Relaxed structures: Fm-3m CaF2(111) on C2/c BiVO4(110)

5 cells of CaF2(111) on 2 of BiVO4(110), with [1-21] along [1-10]; the film is strained by +3.6% and −2.2% in the plane and −0.4% along its normal. The learned potential PET-MAD placed the film on the substrate, for up to three pairs of terminations. DFT then relaxed up to 6 Å on each side of the interface, with the rest of the substrate held and the rest of the film rigid, and the same atoms of each slab alone.

The strained slab of Fm-3m CaF2(111) alone (30 Ca and 60 F atoms), relaxed in r2SCAN+rVV10:
90
Lattice="-2.5544 6.323 0 -7.6664 -6.323 0 0 0 30.24" pbc="T T F"
F -7.364 -4.761 6.53
F -6.852 -0.967 6.53
F -3.275 0.298 6.53
F -6.341 2.827 6.53
F -2.763 4.092 6.53
Ca -6.002 -3.082 7.332
Ca -2.425 -1.818 7.332
Ca -9.068 -0.553 7.332
Ca -5.49 0.712 7.332
Ca -1.913 1.976 7.332
F -8.207 -2.648 8.114
F -4.629 -1.383 8.114
F -1.052 -0.119 8.114
F -7.695 1.146 8.114
F -4.118 2.411 8.114
F -6.029 -3.127 9.654
F -2.451 -1.862 9.654
F -9.095 -0.597 9.654
F -5.517 0.667 9.654
F -1.94 1.932 9.654
Ca -8.237 -2.696 10.434
Ca -4.66 -1.431 10.434
Ca -1.082 -0.167 10.434
Ca -7.726 1.098 10.434
Ca -4.148 2.362 10.434
F -7.378 -4.794 11.214
F -6.867 -1 11.214
F -3.29 0.264 11.214
F -6.355 2.793 11.214
F -2.778 4.058 11.214
F -8.27 -2.745 12.78
F -4.692 -1.481 12.78
F -1.115 -0.216 12.78
F -7.758 1.048 12.78
F -4.181 2.313 12.78
Ca -7.408 -4.837 13.559
Ca -6.897 -1.043 13.559
Ca -3.319 0.221 13.559
Ca -6.385 2.751 13.559
Ca -2.808 4.015 13.559
F -6.035 -3.134 14.338
F -2.457 -1.87 14.338
F -9.101 -0.605 14.338
F -5.523 0.66 14.338
F -1.946 1.924 14.338
F -7.418 -4.853 15.9
F -6.907 -1.059 15.9
F -3.329 0.205 15.9
F -6.395 2.735 15.9
F -2.818 3.999 15.9
Ca -6.045 -3.151 16.679
Ca -2.468 -1.886 16.679
Ca -9.111 -0.622 16.679
Ca -5.534 0.643 16.679
Ca -1.956 1.908 16.679
F -8.249 -2.713 17.458
F -4.672 -1.448 17.458
F -1.094 -0.183 17.458
F -7.738 1.081 17.458
F -4.16 2.346 17.458
F -6.073 -3.192 19.023
F -2.496 -1.927 19.023
F -9.139 -0.663 19.023
F -5.562 0.602 19.023
F -1.984 1.867 19.023
Ca -8.277 -2.763 19.805
Ca -4.699 -1.498 19.805
Ca -1.122 -0.233 19.805
Ca -7.765 1.031 19.805
Ca -4.188 2.296 19.805
F -7.421 -4.859 20.582
F -6.91 -1.065 20.582
F -3.332 0.2 20.582
F -6.398 2.729 20.582
F -2.821 3.994 20.582
F -8.315 -2.811 22.125
F -4.737 -1.547 22.125
F -1.16 -0.282 22.125
F -7.803 0.983 22.125
F -4.226 2.247 22.125
Ca -7.452 -4.904 22.906
Ca -6.941 -1.11 22.906
Ca -3.363 0.155 22.906
Ca -6.429 2.684 22.906
Ca -2.852 3.949 22.906
F -6.09 -3.227 23.71
F -2.513 -1.962 23.71
F -9.156 -0.697 23.71
F -5.579 0.567 23.71
F -2.001 1.832 23.71
